Relaxed point defects in CoSbS (Pmn21)

Each is one defect in a periodic cell, named by the atoms that it adds and removes. Nearby atoms may have rearranged, and its site needn't be the most stable one. Unless it was free, the lattice is the bulk crystal's, which may come from another functional.

One Co vacancy (Co15S16Sb16, charge +1), loosely relaxed in r2SCAN:
47
Lattice="0 -9.6875 0 7.2496 -4.8438 -5.8171 7.2496 -4.8438 5.8171" pbc="T T T"
Co 7.251 -8.609 -5.763
Sb 7.251 -12.319 -3.751
Sb 7.251 -7.43 -3.594
Co 9.106 -15.613 -2.854
Co 5.447 -10.754 -2.904
Co 9.055 -10.754 -2.904
Co 5.396 -5.925 -2.854
S 7.252 -14.328 -2.124
S 10.888 -14.323 -2.063
S 3.616 -9.484 -2.052
S 7.251 -9.482 -2.083
S 10.887 -9.483 -2.052
S 3.615 -4.634 -2.064
Sb 12.701 -16.747 -0.669
Sb 5.438 -11.943 -0.725
Sb 9.065 -11.943 -0.724
Sb 12.685 -11.909 -0.673
Sb 1.801 -7.06 -0.669
Sb 5.412 -7.095 -0.688
Sb 9.09 -7.095 -0.688
Sb 1.817 -2.221 -0.672
Co 7.252 -13.475 -0.008
Co 10.869 -13.479 0.038
Co 7.251 -8.655 0.048
Co 3.634 -3.791 0.038
Co 3.593 -8.701 0.09
Co 10.91 -8.701 0.09
S 9.064 -14.759 0.822
S 12.673 -14.71 0.817
S 5.443 -9.902 0.832
S 9.06 -9.901 0.832
S 5.439 -5.072 0.822
S 1.829 -5.022 0.817
S 1.925 -9.96 0.916
S 12.577 -9.96 0.915
Sb 7.251 -12.314 2.194
Sb 10.856 -12.305 2.222
Sb 3.639 -7.45 2.224
Sb 7.251 -7.438 2.216
Sb 10.863 -7.45 2.224
Sb 3.645 -2.618 2.221
Co 9.049 -15.584 2.946
Co 5.452 -10.753 2.942
Co 9.05 -10.751 2.942
Co 5.453 -5.896 2.946
S 7.25 -14.282 3.731
S 7.25 -9.456 3.745

One Co vacancy (Co15S16Sb16, charge -1, atomic moments summing to 2 μB), loosely relaxed in r2SCAN:
47
Lattice="0 -9.6875 0 7.2496 -4.8438 -5.8171 7.2496 -4.8438 5.8171" pbc="T T T"
Co 7.251 -8.598 -5.764
Sb 7.25 -12.311 -3.727
Sb 7.249 -7.426 -3.59
Co 9.05 -10.75 -2.888
Co 5.452 -10.748 -2.888
Co 9.101 -15.633 -2.842
Co 5.401 -5.942 -2.843
S 7.252 -14.322 -2.104
S 10.89 -14.329 -2.065
S 3.599 -9.477 -2.059
S 7.252 -9.484 -2.086
S 10.902 -9.477 -2.059
S 3.612 -4.64 -2.065
Sb 12.762 -16.766 -0.675
Sb 5.445 -11.94 -0.717
Sb 9.057 -11.94 -0.715
Sb 12.685 -11.906 -0.67
Sb 1.743 -7.078 -0.675
Sb 5.408 -7.106 -0.689
Sb 9.094 -7.105 -0.687
Sb 1.816 -2.218 -0.668
Co 7.251 -13.468 0.013
Co 10.869 -13.471 0.04
Co 7.251 -8.637 0.048
Co 3.633 -3.783 0.04
Co 3.585 -8.66 0.066
Co 10.917 -8.659 0.066
S 9.068 -14.761 0.825
S 12.675 -14.712 0.82
S 5.457 -9.906 0.824
S 9.046 -9.905 0.824
S 5.434 -5.074 0.823
S 1.828 -5.025 0.821
S 1.92 -9.967 0.905
S 12.583 -9.966 0.903
Sb 7.251 -12.317 2.202
Sb 10.853 -12.29 2.219
Sb 3.623 -7.449 2.219
Sb 7.25 -7.438 2.214
Sb 10.882 -7.449 2.218
Sb 3.651 -2.604 2.22
Co 9.058 -15.599 2.94
Co 5.455 -10.755 2.947
Co 9.048 -10.755 2.946
Co 5.445 -5.909 2.939
S 7.252 -14.331 3.7
S 7.251 -9.449 3.749

One Sb vacancy (Co16S16Sb15, charge -1), loosely relaxed in r2SCAN:
47
Lattice="0 -9.6875 0 7.2496 -4.8438 -5.8171 7.2496 -4.8438 5.8171" pbc="T T T"
Co 7.248 -8.607 -5.774
Sb 7.247 -7.417 -3.596
Co 9.061 -15.595 -2.849
Co 5.465 -10.656 -2.849
Co 9.029 -10.657 -2.848
Co 5.433 -5.907 -2.848
S 10.882 -14.327 -2.072
S 3.637 -9.476 -2.072
S 7.247 -9.484 -2.086
S 10.857 -9.475 -2.072
S 3.613 -4.638 -2.072
S 7.248 -14.363 -2.05
Sb 12.712 -16.781 -0.665
Sb 5.469 -11.978 -0.748
Sb 9.025 -11.978 -0.747
Sb 12.663 -11.937 -0.684
Sb 1.784 -7.094 -0.665
Sb 5.441 -7.08 -0.687
Sb 9.054 -7.08 -0.687
Sb 1.833 -2.25 -0.684
Co 10.868 -13.486 0.044
Co 3.625 -8.636 0.034
Co 7.248 -8.626 0.038
Co 10.87 -8.636 0.034
Co 3.627 -3.798 0.044
Co 7.247 -13.504 0.071
S 12.717 -14.747 0.84
S 1.796 -9.88 0.83
S 5.439 -9.928 0.822
S 9.056 -9.928 0.822
S 12.7 -9.88 0.83
S 1.777 -5.06 0.841
S 9.073 -14.761 0.858
S 5.42 -5.074 0.858
Sb 7.248 -12.284 2.211
Sb 10.872 -12.274 2.206
Sb 3.539 -7.444 2.215
Sb 7.247 -7.432 2.216
Sb 10.954 -7.444 2.214
Sb 3.624 -2.586 2.206
Co 9.095 -15.593 2.962
Co 5.442 -10.751 2.955
Co 9.054 -10.751 2.956
Co 5.398 -5.905 2.962
S 7.247 -9.465 3.746
S 7.247 -14.351 3.764
Co 7.248 -13.546 5.816

One Sb vacancy (Co16S16Sb15, charge -2, atomic moments summing to 0.9 μB), loosely relaxed in r2SCAN:
47
Lattice="0 -9.6875 0 7.2496 -4.8438 -5.8171 7.2496 -4.8438 5.8171" pbc="T T T"
Co 7.247 -13.571 -5.789
Co 7.248 -8.596 -5.767
Sb 7.247 -7.415 -3.585
Co 9.076 -15.616 -2.849
Co 5.457 -10.627 -2.834
Co 9.038 -10.628 -2.834
Co 5.418 -5.927 -2.849
S 7.248 -14.306 -2.112
S 10.885 -14.328 -2.072
S 3.618 -9.472 -2.065
S 7.248 -9.487 -2.088
S 10.877 -9.473 -2.065
S 3.609 -4.64 -2.072
Sb 5.469 -11.97 -0.76
Sb 9.026 -11.97 -0.759
Sb 12.668 -11.929 -0.689
Sb 5.437 -7.092 -0.695
Sb 9.058 -7.092 -0.695
Sb 1.826 -2.241 -0.688
Sb 12.731 -16.776 -0.649
Sb 1.764 -7.088 -0.649
Co 7.247 -13.49 0.044
Co 10.864 -13.474 0.043
Co 3.62 -8.625 0.044
Co 7.248 -8.633 0.038
Co 10.875 -8.625 0.043
Co 3.631 -3.786 0.043
S 9.071 -14.767 0.837
S 5.435 -9.926 0.829
S 9.06 -9.926 0.829
S 5.423 -5.079 0.836
S 12.713 -14.741 0.862
S 1.811 -9.9 0.851
S 12.684 -9.9 0.851
S 1.782 -5.054 0.862
Sb 7.247 -12.296 2.201
Sb 10.856 -12.284 2.214
Sb 3.538 -7.439 2.221
Sb 7.247 -7.448 2.212
Sb 10.956 -7.438 2.22
Sb 3.639 -2.596 2.215
Co 9.087 -15.614 2.941
Co 5.407 -5.927 2.94
Co 5.444 -10.758 2.961
Co 9.051 -10.759 2.962
S 7.247 -14.357 3.718
S 7.248 -9.463 3.756

One S vacancy (Co16S15Sb16, charge +2), loosely relaxed in r2SCAN:
47
Lattice="0 -9.6875 0 7.2496 -4.8438 -5.8171 7.2496 -4.8438 5.8171" pbc="T T T"
Co 7.249 -8.616 -5.761
Co 7.249 -13.525 -5.745
Sb 7.248 -7.36 -3.614
Sb 7.248 -12.669 -3.33
Co 9.144 -15.555 -2.926
Co 5.514 -10.727 -2.872
Co 8.986 -10.73 -2.872
Co 5.355 -5.866 -2.926
S 10.844 -14.305 -2.09
S 3.665 -9.473 -2.061
S 10.83 -9.471 -2.06
S 7.251 -9.43 -2.067
S 3.653 -4.62 -2.09
Sb 12.705 -16.768 -0.677
Sb 5.458 -11.943 -0.694
Sb 9.041 -11.943 -0.693
Sb 12.672 -11.941 -0.705
Sb 1.794 -7.08 -0.673
Sb 5.467 -7.015 -0.725
Sb 9.03 -7.015 -0.724
Sb 1.827 -2.254 -0.703
Co 10.876 -13.492 0.033
Co 3.667 -8.641 0.031
Co 7.25 -8.646 0.037
Co 10.832 -8.64 0.032
Co 3.622 -3.804 0.032
Co 7.249 -13.464 0.147
S 12.73 -14.765 0.847
S 9.047 -14.709 0.847
S 1.869 -9.915 0.806
S 5.438 -9.881 0.829
S 9.061 -9.881 0.831
S 12.629 -9.915 0.805
S 1.769 -5.077 0.849
S 5.452 -5.022 0.846
Sb 7.247 -12.256 2.243
Sb 10.869 -12.308 2.194
Sb 3.608 -7.423 2.191
Sb 7.246 -7.429 2.21
Sb 10.895 -7.424 2.192
Sb 3.635 -2.619 2.193
Co 9.079 -15.565 2.95
Co 5.412 -10.731 2.941
Co 9.087 -10.737 2.94
Co 5.419 -5.871 2.951
S 7.252 -9.45 3.749
S 7.251 -14.318 3.775

One S vacancy (Co16S15Sb16, charge -1, atomic moments summing to 1.1 μB), loosely relaxed in r2SCAN:
47
Lattice="0 -9.6875 0 7.2496 -4.8438 -5.8171 7.2496 -4.8438 5.8171" pbc="T T T"
Co 7.249 -8.606 -5.755
Co 7.249 -13.49 -5.744
Sb 7.249 -7.368 -3.598
Sb 7.249 -12.545 -3.378
Co 9.147 -15.576 -2.911
Co 5.454 -10.752 -2.876
Co 9.044 -10.753 -2.876
Co 5.352 -5.887 -2.912
S 10.833 -14.299 -2.079
S 3.649 -9.472 -2.076
S 7.25 -9.464 -2.097
S 10.85 -9.473 -2.076
S 3.666 -4.611 -2.08
Sb 12.71 -16.78 -0.665
Sb 5.472 -11.965 -0.721
Sb 9.027 -11.966 -0.72
Sb 12.675 -11.937 -0.699
Sb 1.789 -7.092 -0.665
Sb 5.455 -7.057 -0.72
Sb 9.045 -7.057 -0.719
Sb 1.823 -2.249 -0.699
Co 10.868 -13.47 0.036
Co 3.649 -8.605 0.034
Co 7.249 -8.611 0.033
Co 10.85 -8.606 0.034
Co 3.631 -3.781 0.036
Co 7.249 -13.47 0.143
S 12.717 -14.76 0.842
S 9.039 -14.729 0.823
S 1.859 -9.918 0.816
S 5.438 -9.897 0.83
S 9.061 -9.897 0.829
S 12.641 -9.918 0.815
S 1.783 -5.072 0.843
S 5.459 -5.041 0.822
Sb 10.844 -12.302 2.202
Sb 7.249 -12.243 2.246
Sb 3.622 -7.413 2.2
Sb 7.25 -7.427 2.209
Sb 10.876 -7.412 2.199
Sb 3.654 -2.615 2.202
Co 9.057 -15.584 2.952
Co 5.417 -10.731 2.967
Co 9.082 -10.73 2.967
Co 5.442 -5.897 2.951
S 7.249 -14.312 3.764
S 7.249 -9.449 3.758

One interstitial Co atom (Co17S16Sb16, charge +3), relaxed in r2SCAN:
49
Lattice="0 -9.6875 0 7.2496 -4.8438 -5.8171 7.2496 -4.8438 5.8171" pbc="T T T"
Co 7.251 -8.631 -5.784
Co 7.276 -14.511 -3.889
Sb 7.251 -12.082 -3.763
Sb 7.246 -7.506 -3.6
Co 5.432 -10.689 -2.873
Co 9.083 -10.698 -2.874
Co 9.097 -15.599 -2.802
Co 5.416 -5.914 -2.807
S 3.608 -9.459 -2.052
S 10.903 -9.457 -2.051
S 3.639 -4.616 -2.051
S 10.88 -14.3 -2.048
S 7.266 -9.48 -2.031
S 7.259 -4.902 -1.82
Sb 12.661 -16.68 -0.737
Sb 5.447 -11.93 -0.72
Sb 9.068 -11.922 -0.716
Sb 12.695 -11.946 -0.717
Sb 1.833 -7.011 -0.729
Sb 1.816 -2.27 -0.715
Sb 5.41 -7.119 -0.646
Sb 9.105 -7.118 -0.641
Co 7.26 -13.509 0.023
Co 10.873 -13.47 0.054
Co 3.565 -8.646 0.07
Co 7.256 -8.638 0.058
Co 10.947 -8.635 0.071
Co 3.639 -3.781 0.051
S 12.665 -14.69 0.822
S 5.436 -9.888 0.83
S 9.077 -9.887 0.837
S 1.841 -5.012 0.822
S 9.092 -14.745 0.855
S 1.893 -9.931 0.886
S 12.65 -9.908 0.875
S 5.422 -5.056 0.85
Sb 7.251 -12.251 2.18
Sb 10.857 -12.289 2.224
Sb 3.619 -7.418 2.22
Sb 7.253 -7.417 2.211
Sb 10.895 -7.419 2.226
Sb 3.654 -2.604 2.221
Co 5.426 -10.687 2.92
Co 9.078 -10.698 2.924
Co 5.445 -5.876 2.947
Co 9.067 -15.569 2.952
S 7.248 -14.274 3.706
S 7.258 -9.451 3.731
Co 7.229 -13.309 5.66

One interstitial Co atom (Co17S16Sb16, charge -1), loosely relaxed in r2SCAN:
49
Lattice="0 -9.6875 0 7.2496 -4.8438 -5.8171 7.2496 -4.8438 5.8171" pbc="T T T"
Co 7.25 -13.592 -5.784
Co 7.244 -8.509 -5.813
Co 7.256 -10.878 -5.352
Sb 7.251 -7.442 -3.607
Sb 7.252 -12.371 -3.533
Co 9.066 -15.614 -2.853
Co 5.435 -5.928 -2.853
Co 5.449 -10.769 -2.837
Co 9.055 -10.77 -2.834
S 10.873 -14.317 -2.074
S 3.617 -9.477 -2.068
S 7.25 -9.474 -2.067
S 10.885 -9.477 -2.065
S 3.63 -4.63 -2.074
S 7.25 -14.401 -2.013
Sb 12.695 -16.841 -0.751
Sb 1.808 -7.155 -0.752
Sb 5.448 -11.944 -0.688
Sb 9.052 -11.944 -0.686
Sb 12.658 -11.908 -0.707
Sb 5.437 -7.11 -0.686
Sb 9.063 -7.108 -0.687
Sb 1.838 -2.225 -0.706
Co 10.86 -13.45 0.034
Co 7.251 -8.627 0.042
Co 3.641 -3.763 0.035
Co 7.25 -13.491 0.066
Co 3.629 -8.64 0.056
Co 10.873 -8.636 0.058
S 9.059 -14.76 0.836
S 1.824 -9.907 0.85
S 5.436 -9.913 0.831
S 9.068 -9.912 0.832
S 5.443 -5.072 0.836
S 12.634 -14.708 0.893
S 12.676 -9.905 0.851
S 1.876 -5.026 0.899
Sb 7.252 -12.287 2.222
Sb 10.883 -12.288 2.206
Sb 3.606 -7.435 2.201
Sb 7.251 -7.44 2.207
Sb 10.893 -7.433 2.203
Sb 3.617 -2.601 2.207
Co 9.07 -15.594 2.938
Co 5.422 -10.759 2.926
Co 9.08 -10.757 2.927
Co 5.429 -5.909 2.936
S 7.249 -14.346 3.739
S 7.247 -9.445 3.756

One interstitial Co atom (Co17S16Sb16, charge +2, atomic moments summing to 1 μB), relaxed in r2SCAN:
49
Lattice="0 -9.6875 0 7.2496 -4.8438 -5.8171 7.2496 -4.8438 5.8171" pbc="T T T"
Co 7.256 -8.627 -5.775
Co 7.267 -14.515 -3.904
Sb 7.255 -12.089 -3.744
Sb 7.257 -7.517 -3.584
Co 5.429 -10.7 -2.872
Co 9.082 -10.7 -2.872
Co 9.11 -15.633 -2.817
Co 5.409 -5.944 -2.82
S 10.868 -14.302 -2.058
S 3.646 -4.618 -2.06
S 3.607 -9.458 -2.049
S 7.256 -9.483 -2.03
S 10.905 -9.46 -2.047
S 7.259 -4.856 -1.841
Sb 12.659 -16.678 -0.735
Sb 12.697 -11.953 -0.71
Sb 5.451 -11.928 -0.719
Sb 9.062 -11.927 -0.718
Sb 5.415 -7.11 -0.652
Sb 9.096 -7.11 -0.65
Sb 1.837 -7.006 -0.731
Sb 1.814 -2.266 -0.71
Co 7.257 -13.482 0.032
Co 10.871 -13.462 0.048
Co 3.642 -3.777 0.046
Co 3.574 -8.63 0.073
Co 7.256 -8.626 0.059
Co 10.938 -8.625 0.072
S 12.663 -14.691 0.826
S 5.438 -9.888 0.83
S 9.075 -9.889 0.832
S 5.427 -5.058 0.849
S 1.847 -5.008 0.823
S 9.086 -14.744 0.85
S 1.909 -9.936 0.893
S 12.626 -9.925 0.878
Sb 10.847 -12.296 2.22
Sb 7.255 -12.249 2.187
Sb 3.616 -7.416 2.224
Sb 7.257 -7.417 2.216
Sb 10.894 -7.417 2.226
Sb 3.666 -2.614 2.219
Co 5.429 -10.694 2.917
Co 9.081 -10.697 2.921
Co 9.068 -15.574 2.956
Co 5.444 -5.89 2.954
S 7.247 -14.272 3.711
S 7.255 -9.449 3.735
Co 7.234 -13.292 5.665

One interstitial Sb atom (Co16S16Sb17, charge +1), loosely relaxed in r2SCAN:
49
Lattice="0 -9.6875 0 7.2496 -4.8438 -5.8171 7.2496 -4.8438 5.8171" pbc="T T T"
Co 7.214 -8.66 -5.699
S 7.949 -14.896 -4.787
Sb 7.187 -12.096 -3.616
Sb 7.2 -7.505 -3.53
Co 9.188 -15.598 -2.888
Co 5.317 -5.948 -2.85
Co 5.375 -10.672 -2.793
Co 9.056 -10.699 -2.806
Sb 7.186 -14.292 -1.976
S 10.862 -14.262 -2.016
S 7.238 -9.477 -1.965
S 10.847 -9.503 -1.95
S 3.602 -9.436 -2.018
S 3.6 -4.653 -2.012
Sb 5.453 -7.034 -0.656
Sb 1.836 -2.441 -0.739
Sb 12.556 -16.662 -0.635
Sb 5.441 -11.936 -0.622
Sb 9.024 -11.894 -0.605
Sb 12.643 -11.94 -0.621
Sb 1.782 -7.13 -0.601
Sb 9.044 -7.044 -0.645
Co 14.294 -18.17 0.073
Co 10.809 -13.456 0.105
Co 3.727 -8.573 0.1
Co 7.254 -8.582 0.108
Co 10.8 -8.586 0.119
Co 3.654 -3.871 0.111
Co 7.258 -13.409 0.261
S 9.036 -14.718 0.935
S 12.605 -14.68 0.914
S 2.707 -10.211 0.859
S 5.512 -9.868 0.897
S 9.024 -9.864 0.934
S 12.51 -9.889 0.891
S 1.824 -5.077 0.893
S 5.462 -5.053 0.929
Sb 10.781 -12.288 2.261
Sb 7.226 -12.227 2.349
Sb 3.614 -7.392 2.273
Sb 7.222 -7.412 2.283
Sb 10.858 -7.413 2.287
Sb 3.724 -2.725 2.3
Co 9.044 -15.585 3.048
Co 5.407 -10.697 3.017
Co 5.427 -5.895 3.036
Co 9.021 -10.722 3.057
S 7.18 -14.272 3.827
S 7.211 -9.449 3.824

One interstitial Sb atom (Co16S16Sb17, charge +3), loosely relaxed in r2SCAN:
49
Lattice="0 -9.6875 0 7.2496 -4.8438 -5.8171 7.2496 -4.8438 5.8171" pbc="T T T"
Co 7.281 -8.674 -5.763
Sb 7.372 -12.161 -3.727
Sb 7.349 -7.451 -3.622
Co 9.349 -15.682 -2.919
Co 5.474 -10.612 -2.89
Co 5.413 -5.956 -2.908
Co 9.135 -10.689 -2.827
S 5.458 -3.802 -2.726
S 10.915 -14.28 -2.035
S 3.645 -9.461 -2.042
S 10.94 -9.528 -2.03
S 7.303 -9.437 -2.045
S 3.401 -4.739 -1.971
Sb 7.57 -14.447 -1.922
Sb 12.712 -16.792 -0.667
Sb 12.72 -11.986 -0.727
Sb 9.126 -7.156 -0.697
Sb 1.839 -7.133 -0.689
Sb 5.46 -7.105 -0.69
Sb 1.857 -2.258 -0.695
Sb 5.489 -11.91 -0.644
Sb 9.093 -11.896 -0.638
Co 0.038 -8.666 0.031
Co 10.893 -13.529 0.052
Co 10.905 -8.675 0.052
Co 3.654 -8.644 0.054
Co 7.277 -8.639 0.057
Co 3.618 -3.891 0.068
Co 7.321 -13.467 0.223
S 12.701 -14.718 0.837
S 1.923 -9.956 0.828
S 12.702 -10.007 0.755
S 9.09 -14.747 0.895
S 5.448 -9.862 0.887
S 9.068 -9.907 0.882
S 1.846 -5.072 0.864
S 5.492 -5.084 0.851
Sb 10.801 -7.317 2.099
Sb 10.843 -12.331 2.206
Sb 7.268 -7.46 2.226
Sb 3.659 -7.432 2.218
Sb 3.757 -2.754 2.189
Sb 7.228 -12.285 2.297
Co 5.479 -5.925 2.945
Co 9.057 -15.562 2.98
Co 9.02 -10.763 2.987
Co 5.369 -10.718 2.992
S 7.263 -14.343 3.783
S 7.247 -9.473 3.783

One interstitial Sb atom (Co16S16Sb17, charge +5), loosely relaxed in r2SCAN:
49
Lattice="0 -9.6875 0 7.2496 -4.8438 -5.8171 7.2496 -4.8438 5.8171" pbc="T T T"
Co 7.215 -8.69 -5.738
Sb 7.917 -14.731 -4.192
Sb 7.106 -12.033 -3.648
Sb 7.249 -7.635 -3.534
Co 9.662 -15.715 -2.851
Co 9.032 -10.731 -2.851
Co 5.431 -5.843 -2.885
Co 5.321 -10.622 -2.843
S 3.591 -9.388 -2.068
S 3.589 -4.672 -2.076
S 10.935 -14.205 -2.011
S 6.871 -14.051 -1.951
S 10.827 -9.582 -1.967
S 7.232 -9.539 -1.948
Sb 1.836 -2.391 -0.784
Sb 12.505 -16.641 -0.667
Sb 5.388 -11.88 -0.669
Sb 9.008 -11.908 -0.66
Sb 12.67 -11.919 -0.673
Sb 1.759 -7.166 -0.668
Sb 5.502 -7.046 -0.709
Sb 9.057 -7.022 -0.685
Co 14.206 -18.188 -0.002
Co 3.762 -8.606 0.013
Co 3.649 -3.952 0.008
Co 7.188 -13.472 0.107
Co 10.832 -13.454 0.064
Co 7.282 -8.63 0.072
Co 10.774 -8.64 0.087
S 2.834 -10.351 0.773
S 12.458 -9.873 0.8
S 1.805 -5.108 0.832
S 9.038 -14.716 0.888
S 12.591 -14.653 0.882
S 9.013 -9.89 0.874
S 5.564 -9.843 0.859
S 5.487 -5.097 0.862
Sb 10.828 -12.24 2.214
Sb 3.63 -7.402 2.182
Sb 7.232 -7.438 2.238
Sb 10.825 -7.42 2.231
Sb 3.836 -2.924 2.205
Sb 7.201 -12.278 2.26
Co 9.033 -15.541 2.98
Co 5.342 -10.676 2.985
Co 9.007 -10.725 2.981
Co 5.446 -5.889 2.974
S 7.169 -14.283 3.815
S 7.212 -9.475 3.78

One interstitial S atom (Co16S17Sb16, charge +2), loosely relaxed in r2SCAN:
49
Lattice="0 -9.6875 0 7.2496 -4.8438 -5.8171 7.2496 -4.8438 5.8171" pbc="T T T"
Co 7.199 -13.542 -5.742
S 7.995 -10.145 -4.882
Sb 7.17 -12.378 -3.553
Sb 7.184 -7.388 -3.579
Co 5.404 -10.729 -2.859
Co 9.024 -10.671 -2.888
Co 9.028 -15.598 -2.844
Co 5.38 -5.889 -2.834
S 3.594 -9.489 -2.052
S 3.625 -4.596 -2.066
S 7.228 -14.355 -2.005
S 10.82 -14.358 -2.005
S 7.182 -9.419 -2.032
S 10.859 -9.426 -2.039
Sb 1.789 -7.278 -0.787
Sb 12.643 -16.802 -0.676
Sb 5.469 -11.866 -0.686
Sb 9.027 -11.899 -0.685
Sb 12.572 -11.86 -0.685
Sb 5.406 -7.115 -0.677
Sb 9.028 -7.071 -0.656
Sb 1.775 -2.308 -0.652
Co 10.791 -13.453 0.066
Co 7.254 -13.45 0.066
Co 14.302 -13.389 0.062
Co 3.61 -8.713 0.075
Co 7.229 -8.623 0.071
Co 10.821 -8.624 0.071
Co 3.743 -3.717 0.052
S 12.526 -14.742 0.841
S 5.519 -5.054 0.841
S 9.021 -14.733 0.874
S 1.78 -9.961 0.853
S 5.435 -9.893 0.87
S 9.026 -9.89 0.868
S 12.618 -9.886 0.87
S 2.768 -5.328 0.878
Sb 7.212 -12.275 2.238
Sb 10.84 -12.274 2.235
Sb 7.222 -7.427 2.238
Sb 10.831 -7.423 2.233
Sb 3.613 -2.557 2.232
Sb 3.641 -7.539 2.263
Co 9.025 -15.595 2.987
Co 5.418 -10.738 2.982
Co 9.028 -10.738 2.993
Co 5.397 -5.888 2.957
S 7.206 -14.33 3.768
S 7.175 -9.443 3.759

One interstitial S atom (Co16S17Sb16, charge +4), loosely relaxed in r2SCAN:
49
Lattice="0 -9.6875 0 7.2496 -4.8438 -5.8171 7.2496 -4.8438 5.8171" pbc="T T T"
Sb 7.013 -12.466 -3.666
Sb 7.258 -7.524 -3.725
Co 9.062 -15.638 -2.903
Co 5.429 -10.797 -2.902
Co 5.47 -5.918 -2.924
S 9.068 -11.306 -2.751
Co 9.063 -9.215 -2.506
S 3.626 -4.685 -2.157
S 7.269 -14.392 -2.072
S 10.856 -14.393 -2.073
S 3.614 -9.548 -2.099
S 11.181 -9.383 -2.05
S 6.946 -9.386 -2.049
Sb 1.816 -7.135 -0.765
Sb 5.417 -7.109 -0.75
Sb 1.814 -2.289 -0.765
Sb 12.705 -16.797 -0.748
Sb 5.435 -11.99 -0.729
Sb 12.691 -11.99 -0.731
Sb 9.064 -7.175 -0.703
Sb 9.062 -12.126 -0.439
Co 3.614 -3.866 -0.079
Co 7.207 -13.589 0.044
Co 10.92 -13.59 0.043
Co 0.014 -8.705 0.004
Co 3.616 -8.709 0.005
Co 7.194 -8.674 0.013
Co 10.929 -8.678 0.015
S 1.812 -5.06 0.563
S 9.062 -14.821 0.825
S 12.706 -14.809 0.793
S 1.812 -9.965 0.795
S 5.429 -9.964 0.797
S 9.061 -9.963 0.771
S 12.699 -9.965 0.797
S 5.42 -5.121 0.792
Sb 3.865 -7.623 2.149
Sb 3.619 -2.679 2.091
Sb 7.199 -12.363 2.209
Sb 10.927 -12.364 2.21
Sb 7.274 -7.497 2.165
Sb 10.851 -7.498 2.164
Co 9.063 -10.824 2.845
Co 9.063 -15.63 2.9
Co 5.406 -10.762 2.895
Co 5.446 -5.952 2.915
S 7.264 -14.39 3.718
S 7.251 -9.529 3.661
Co 7.263 -8.707 5.737

Co in place of one Sb atom (Co17S16Sb15, charge +2, atomic moments summing to 2 μB), loosely relaxed in r2SCAN:
48
Lattice="0 -9.6875 0 7.2496 -4.8438 -5.8171 7.2496 -4.8438 5.8171" pbc="T T T"
Co 7.25 -8.656 -5.754
Co 7.25 -13.533 -5.721
Co 7.251 -11.232 -4.586
Sb 7.248 -7.429 -3.605
Co 5.459 -10.626 -2.863
Co 9.042 -10.629 -2.864
Co 9.047 -15.558 -2.849
Co 5.452 -5.867 -2.849
S 10.862 -14.305 -2.053
S 3.626 -9.459 -2.062
S 7.251 -9.466 -2.076
S 10.87 -9.457 -2.061
S 3.636 -4.618 -2.053
S 7.25 -14.458 -1.986
Sb 5.493 -11.94 -0.774
Sb 9.008 -11.94 -0.773
Sb 12.681 -16.798 -0.691
Sb 12.669 -11.904 -0.692
Sb 1.819 -7.11 -0.69
Sb 5.452 -7.096 -0.671
Sb 9.046 -7.095 -0.67
Sb 1.831 -2.216 -0.69
Co 7.251 -13.567 0.034
Co 10.842 -13.481 0.031
Co 3.657 -3.793 0.031
Co 7.25 -8.652 0.058
Co 3.632 -8.643 0.055
Co 10.867 -8.642 0.056
S 9.091 -14.758 0.843
S 5.44 -9.925 0.833
S 9.06 -9.925 0.834
S 5.409 -5.07 0.841
S 12.695 -14.711 0.883
S 1.828 -9.895 0.867
S 12.671 -9.895 0.866
S 1.806 -5.022 0.884
Sb 7.248 -12.308 2.201
Sb 10.868 -12.286 2.203
Sb 3.56 -7.435 2.226
Sb 7.246 -7.445 2.222
Sb 10.943 -7.435 2.227
Sb 3.636 -2.597 2.203
Co 9.085 -15.595 2.938
Co 5.439 -10.74 2.949
Co 9.062 -10.744 2.949
Co 5.413 -5.901 2.939
S 7.251 -14.339 3.724
S 7.252 -9.461 3.768

Co in place of one Sb atom (Co17S16Sb15, charge -2), relaxed in r2SCAN:
48
Lattice="0 -9.6875 0 7.2496 -4.8438 -5.8171 7.2496 -4.8438 5.8171" pbc="T T T"
Co 7.25 -8.571 -5.698
Co 7.251 -11.014 -4.904
Sb 7.249 -7.391 -3.541
Co 9.084 -15.606 -2.833
Co 5.453 -10.605 -2.848
Co 9.047 -10.604 -2.847
Co 5.416 -5.916 -2.832
S 7.251 -14.34 -2.059
S 10.883 -14.326 -2.064
S 3.62 -9.469 -2.05
S 7.249 -9.489 -2.06
S 3.616 -4.638 -2.064
S 10.88 -9.469 -2.05
Sb 5.489 -11.982 -0.777
Sb 9.011 -11.981 -0.777
Sb 12.761 -16.86 -0.687
Sb 12.652 -11.92 -0.671
Sb 1.739 -7.173 -0.686
Sb 5.433 -7.098 -0.678
Sb 9.067 -7.098 -0.677
Sb 1.848 -2.233 -0.67
Co 10.851 -13.478 0.032
Co 7.25 -8.626 0.045
Co 3.648 -3.79 0.032
Co 7.25 -13.512 0.076
Co 3.625 -8.638 0.069
Co 10.875 -8.638 0.069
S 5.439 -9.932 0.829
S 9.061 -9.931 0.829
S 9.065 -14.773 0.859
S 12.731 -14.675 0.945
S 1.799 -9.887 0.862
S 12.702 -9.887 0.862
S 5.436 -5.087 0.858
S 1.769 -4.987 0.946
Sb 7.249 -12.298 2.215
Sb 10.857 -12.277 2.214
Sb 7.25 -7.458 2.23
Sb 3.54 -7.427 2.222
Sb 10.958 -7.428 2.222
Sb 3.645 -2.59 2.214
Co 9.085 -15.618 2.958
Co 5.449 -10.762 2.959
Co 9.05 -10.762 2.958
Co 5.415 -5.931 2.957
S 7.249 -14.396 3.731
S 7.25 -9.457 3.785
Co 7.25 -13.633 5.76
